Relaxed structures: P63/mmc Hf3Al3C5(0001) on I4/mmm NbPd3(001)

5 cells of Hf3Al3C5(0001) on 3 of NbPd3(001), with [1-100] along [110]; the film is strained by −0.2% and −4.0% in the plane and +1.3% along its normal. The learned potential PET-MAD placed the film on the substrate, for up to three pairs of terminations. DFT then relaxed up to 6 Å on each side of the interface, with the rest of the substrate held and the rest of the film rigid, and the same atoms of each slab alone.

The interface (15 Al, 25 C, 15 Hf, 9 Nb and 27 Pd atoms), relaxed in r2SCAN+rVV10:
91
Lattice="3.8963 3.8963 0 -7.7926 3.8963 0 0 0 38.4" pbc="T T F"
Pd -3.895 1.951 7.065
Pd 0.002 1.951 7.065
Pd -5.843 3.899 7.065
Pd -1.946 3.899 7.065
Pd 1.95 3.899 7.065
Pd -3.895 5.847 7.065
Nb 0.003 0.004 8.913
Pd -1.95 1.95 8.933
Pd 1.947 1.95 8.933
Nb -3.893 3.9 8.913
Nb 0.003 3.9 8.913
Pd -1.95 5.847 8.933
Pd -3.894 1.948 10.941
Pd 0.002 1.949 10.941
Pd -5.843 3.897 10.94
Pd -1.947 3.897 10.94
Pd 1.949 3.897 10.94
Pd -3.894 5.845 10.941
Nb -1.96 1.937 12.913
Pd -3.903 3.893 12.944
Pd 0.004 3.898 12.885
Nb -5.823 5.838 12.911
Nb -1.957 5.866 12.909
Pd -3.895 7.789 12.941
Pd 0.012 1.979 14.871
Pd -1.919 3.907 14.87
Pd 1.92 3.864 14.911
Pd -0.04 5.81 14.906
Pd -5.839 3.91 14.983
Pd -3.881 5.854 14.978
Nb -0.109 0.207 16.804
Nb -3.721 3.78 16.784
Pd -2.01 1.9 16.887
Nb -0.07 3.822 16.988
Pd -5.677 5.702 17.149
Pd -2.138 6.018 17.177
Al 0.52 1.955 19.138
Al -1.93 4.386 19.134
Al 1.312 5.184 19.145
Al -5.123 3.559 19.189
Al -4.205 6.531 19.182
C -0.066 3.811 19.754
C -0.796 0.646 19.967
C -3.221 3.07 19.989
C -5.52 5.349 20.151
C -2.418 6.141 20.153
Hf -1.346 2.529 21.462
Hf 1.8 3.283 21.468
Hf -6.8 4.075 21.5
Hf -3.689 4.861 21.503
Hf -0.586 5.668 21.468
C 1.249 5.118 22.721
C 0.446 2.011 22.751
C -4.997 3.533 22.789
C -1.861 4.317 22.757
C -4.234 6.67 22.789
Hf -0.843 0.694 24.131
Hf -3.179 3.03 24.132
Hf -0.063 3.811 24.118
Hf -5.518 5.369 24.146
Hf -2.401 6.147 24.145
C -1.363 2.511 25.483
C 1.754 3.29 25.483
C -6.818 4.07 25.483
C -3.701 4.849 25.483
C -0.583 5.628 25.483
Hf 0.445 1.982 26.792
Hf -5.01 3.541 26.792
Hf -1.893 4.32 26.792
Hf 1.224 5.099 26.792
Hf -4.231 6.658 26.792
C -0.849 0.691 28.19
C -3.187 3.029 28.19
C -0.07 3.808 28.19
C -5.525 5.366 28.19
C -2.408 6.146 28.19
Al -1.373 2.505 29.113
Al 1.744 3.284 29.113
Al -6.828 4.063 29.113
Al -3.711 4.843 29.113
Al -0.594 5.622 29.113
C -1.386 2.497 31.07
C 1.731 3.276 31.07
C -6.841 4.055 31.07
C -3.724 4.834 31.07
C -0.607 5.614 31.07
Al -0.843 0.702 31.328
Al -3.181 3.04 31.328
Al -0.064 3.819 31.328
Al -5.519 5.378 31.328
Al -2.402 6.157 31.328

The strained slab of P63/mmc Hf3Al3C5(0001) alone (15 Al, 25 C and 15 Hf atoms), relaxed in r2SCAN+rVV10:
55
Lattice="3.8963 3.8963 0 -7.7926 3.8963 0 0 0 25.6" pbc="T T F"
Al 0.446 1.981 6.739
Al -5.013 3.54 6.738
Al -1.894 4.32 6.74
Al 1.222 5.097 6.741
Al -4.232 6.655 6.739
C -0.866 0.672 7.428
C -3.204 3.01 7.428
C -0.087 3.789 7.433
C -5.541 5.348 7.436
C -2.425 6.127 7.435
Hf -1.364 2.509 9.013
Hf 1.753 3.288 9.014
Hf -6.818 4.067 9.013
Hf -3.703 4.848 9.013
Hf -0.585 5.626 9.014
C 0.438 1.975 10.259
C -5.016 3.533 10.26
C -1.899 4.312 10.259
C 1.218 5.092 10.259
C -4.237 6.65 10.26
Hf -0.865 0.672 11.638
Hf -3.203 3.01 11.638
Hf -0.086 3.789 11.638
Hf -5.541 5.348 11.638
Hf -2.424 6.127 11.638
C -1.387 2.49 12.982
C 1.73 3.269 12.982
C -6.842 4.048 12.982
C -3.724 4.828 12.982
C -0.608 5.607 12.982
Hf 0.421 1.961 14.291
Hf -5.034 3.52 14.291
Hf -1.917 4.299 14.291
Hf 1.2 5.078 14.291
Hf -4.255 6.637 14.291
C -0.873 0.67 15.689
C -3.211 3.007 15.689
C -0.094 3.787 15.689
C -5.549 5.345 15.689
C -2.432 6.125 15.689
Al -1.397 2.484 16.611
Al 1.72 3.263 16.611
Al -6.852 4.042 16.611
Al -3.735 4.822 16.611
Al -0.618 5.601 16.611
C -1.41 2.475 18.569
C 1.707 3.255 18.569
C -6.865 4.034 18.569
C -3.748 4.813 18.569
C -0.631 5.592 18.569
Al -0.867 0.681 18.828
Al -3.205 3.019 18.828
Al -0.088 3.798 18.828
Al -5.543 5.356 18.828
Al -2.426 6.136 18.828

The interface (15 Al, 25 C, 15 Hf, 9 Nb and 27 Pd atoms), relaxed in r2SCAN+rVV10:
91
Lattice="3.8963 3.8963 0 -7.7926 3.8963 0 0 0 38.4" pbc="T T F"
Pd -0.002 0.004 7.122
Pd -3.898 3.901 7.122
Pd -0.002 3.901 7.122
Nb -1.948 1.952 7.181
Nb 1.949 1.952 7.181
Nb -1.948 5.848 7.181
Pd -3.895 1.949 9.096
Pd 0.002 1.949 9.096
Pd -5.843 3.897 9.095
Pd -1.947 3.897 9.095
Pd 1.949 3.897 9.095
Pd -3.895 5.846 9.096
Nb -0.004 0.002 11.135
Pd -1.948 1.95 11.098
Pd 1.948 1.95 11.098
Nb -3.9 3.898 11.135
Nb -0.004 3.898 11.135
Pd -1.948 5.846 11.098
Pd -0.009 1.956 13.093
Pd -5.852 3.899 13.093
Pd -1.96 3.899 13.115
Pd 1.951 3.892 13.097
Pd -3.898 5.837 13.109
Pd -0.002 5.844 13.088
Pd 0.009 0.022 15.104
Nb -1.968 1.945 15.11
Pd -3.953 3.844 15.147
Pd 0.02 3.913 15.104
Nb -5.857 5.826 15.11
Nb -1.934 5.863 15.085
Pd 0.01 2.002 17.046
Pd -1.964 3.881 16.964
Pd 1.996 3.914 17.042
Pd -3.918 5.837 16.966
Pd -5.918 3.887 17.164
Pd -0.016 5.774 17.162
Al -0.263 0.467 19.069
Al -2.589 2.848 19.132
Al 0.474 3.633 19.071
Al -4.944 5.201 19.134
Al -1.873 5.918 19.05
C -0.785 2.312 20.013
C 2.313 3.11 20.017
C -6.252 3.871 19.968
C -3.137 4.654 20.04
C -0.023 5.437 19.967
Hf 1.026 1.817 21.421
Hf -4.421 3.369 21.416
Hf -1.308 4.15 21.424
Hf 1.82 4.918 21.421
Hf -3.64 6.482 21.425
C -0.278 0.502 22.726
C -2.618 2.838 22.721
C 0.502 3.619 22.726
C -4.955 5.175 22.72
C -1.837 5.956 22.725
Hf -0.8 2.317 24.084
Hf 2.315 3.097 24.085
Hf -6.257 3.878 24.08
Hf -3.139 4.654 24.088
Hf -0.019 5.433 24.08
C 1.015 1.798 25.437
C -4.44 3.356 25.437
C -1.323 4.136 25.437
C 1.794 4.915 25.437
C -3.661 6.473 25.437
Hf -0.294 0.49 26.747
Hf -2.632 2.828 26.747
Hf 0.485 3.607 26.747
Hf -4.97 5.165 26.747
Hf -1.853 5.945 26.747
C -0.809 2.315 28.144
C 2.308 3.095 28.144
C -6.264 3.874 28.144
C -3.147 4.653 28.144
C -0.03 5.432 28.144
Al 1.004 1.792 29.067
Al -4.451 3.35 29.067
Al -1.334 4.129 29.067
Al 1.784 4.909 29.067
Al -3.671 6.467 29.067
C 0.992 1.783 31.024
C -4.463 3.342 31.024
C -1.346 4.121 31.024
C 1.771 4.9 31.024
C -3.684 6.459 31.024
Al -0.803 2.327 31.283
Al 2.314 3.106 31.283
Al -6.258 3.885 31.283
Al -3.141 4.664 31.283
Al -0.024 5.444 31.283

The interface (15 Al, 25 C, 15 Hf, 9 Nb and 27 Pd atoms), relaxed in r2SCAN+rVV10:
91
Lattice="3.8963 3.8963 0 -7.7926 3.8963 0 0 0 38.4" pbc="T T F"
Pd -3.895 1.951 7.163
Pd 0.002 1.951 7.163
Pd -5.843 3.899 7.163
Pd -1.946 3.899 7.163
Pd 1.95 3.899 7.163
Pd -3.895 5.847 7.163
Nb 0.003 0.004 9.011
Pd -1.95 1.95 9.031
Pd 1.947 1.95 9.031
Nb -3.893 3.9 9.011
Nb 0.003 3.9 9.011
Pd -1.95 5.847 9.031
Pd -3.894 1.948 11.039
Pd 0.002 1.949 11.039
Pd -5.843 3.897 11.038
Pd -1.947 3.897 11.038
Pd 1.949 3.897 11.038
Pd -3.894 5.845 11.039
Nb -1.954 1.944 13.033
Pd -3.909 3.901 13.031
Pd 0.003 3.898 12.995
Nb -5.807 5.817 13.02
Nb -1.978 5.878 13.022
Pd -3.886 7.783 13.03
Pd 0.052 1.946 14.954
Pd 1.947 3.799 14.976
Pd -1.956 3.944 14.951
Pd -0.101 5.837 14.98
Pd -5.837 3.927 15.094
Pd -3.867 5.852 15.088
Pd -1.974 1.923 16.651
Nb -0.023 3.862 16.986
Nb -0.183 0.276 17.071
Nb -3.638 3.692 17.076
Pd -5.541 5.649 17.317
Pd -2.163 6.134 17.316
Al -2.494 1.395 18.973
Al 0.539 2.097 19.178
C 0.032 3.927 19.234
Al -1.799 4.429 19.162
C -0.726 0.706 19.353
C -3.19 3.163 19.351
Al -5.006 3.661 19.483
C -5.506 5.455 19.534
C -2.334 6.176 19.538
Al -4.125 6.681 19.463
Al 0.021 3.917 21.338
Al -0.782 0.787 21.377
Al -3.101 3.109 21.376
Al -5.502 5.464 21.474
Al -2.33 6.18 21.474
C -2.59 1.303 22.197
C 0.498 2.102 22.229
C -4.928 3.637 22.224
C -1.792 4.391 22.233
C -4.154 6.758 22.231
Hf -1.302 2.586 23.694
Hf 1.804 3.369 23.705
Hf -6.772 4.137 23.717
Hf -3.648 4.909 23.718
Hf -0.52 5.693 23.705
C -0.777 0.776 24.972
C -3.115 3.114 24.972
C 0.002 3.893 24.972
C -5.453 5.452 24.972
C -2.336 6.231 24.972
Hf -2.59 1.3 26.346
Hf 0.527 2.079 26.346
Hf -4.928 3.638 26.346
Hf -1.81 4.417 26.346
Hf -4.148 6.755 26.346
C -1.287 2.604 27.719
C 1.83 3.383 27.719
C -6.742 4.162 27.719
C -3.625 4.941 27.719
C -0.508 5.721 27.719
Hf -0.753 0.799 28.953
Hf -3.091 3.137 28.953
Hf 0.026 3.916 28.953
Hf -5.429 5.475 28.953
Hf -2.312 6.254 28.953
C -2.585 1.303 30.585
C 0.532 2.082 30.585
C -4.923 3.641 30.585
C -1.806 4.42 30.585
C -4.143 6.758 30.585
Al -1.272 2.615 31.198
Al 1.845 3.395 31.198
Al -6.727 4.174 31.198
Al -3.61 4.953 31.198
Al -0.493 5.732 31.198

The strained slab of P63/mmc Hf3Al3C5(0001) alone (15 Al, 25 C and 15 Hf atoms), relaxed in r2SCAN+rVV10:
55
Lattice="3.8963 3.8963 0 -7.7926 3.8963 0 0 0 25.6" pbc="T T F"
Al -2.583 1.309 6.782
Al 0.534 2.088 6.782
Al -4.921 3.646 6.782
Al -1.804 4.426 6.782
Al -4.142 6.764 6.782
C -0.793 0.764 7.027
C -3.13 3.101 7.027
C -0.014 3.88 7.027
C -5.468 5.438 7.027
C -2.352 6.218 7.027
Al -0.782 0.774 8.992
Al -3.12 3.112 8.992
Al -0.003 3.891 8.992
Al -5.458 5.45 8.992
Al -2.341 6.229 8.992
C -2.597 1.298 9.895
C 0.52 2.077 9.895
C -4.934 3.636 9.895
C -1.817 4.415 9.895
C -4.155 6.753 9.895
Hf -1.304 2.586 11.306
Hf 1.813 3.365 11.306
Hf -6.758 4.145 11.306
Hf -3.641 4.924 11.306
Hf -0.524 5.703 11.306
C -0.774 0.779 12.609
C -3.112 3.117 12.609
C 0.005 3.897 12.609
C -5.45 5.455 12.609
C -2.333 6.234 12.609
Hf -2.587 1.303 13.983
Hf 0.53 2.082 13.983
Hf -4.925 3.641 13.983
Hf -1.808 4.42 13.983
Hf -4.145 6.758 13.983
C -1.284 2.607 15.357
C 1.833 3.386 15.357
C -6.739 4.165 15.357
C -3.622 4.945 15.357
C -0.505 5.724 15.357
Hf -0.75 0.803 16.591
Hf -3.088 3.14 16.591
Hf 0.029 3.92 16.591
Hf -5.426 5.478 16.591
Hf -2.309 6.258 16.591
C -2.582 1.306 18.222
C 0.535 2.086 18.222
C -4.92 3.644 18.222
C -1.803 4.423 18.222
C -4.14 6.761 18.222
Al -1.269 2.619 18.835
Al 1.848 3.398 18.835
Al -6.724 4.177 18.835
Al -3.607 4.956 18.835
Al -0.49 5.736 18.835
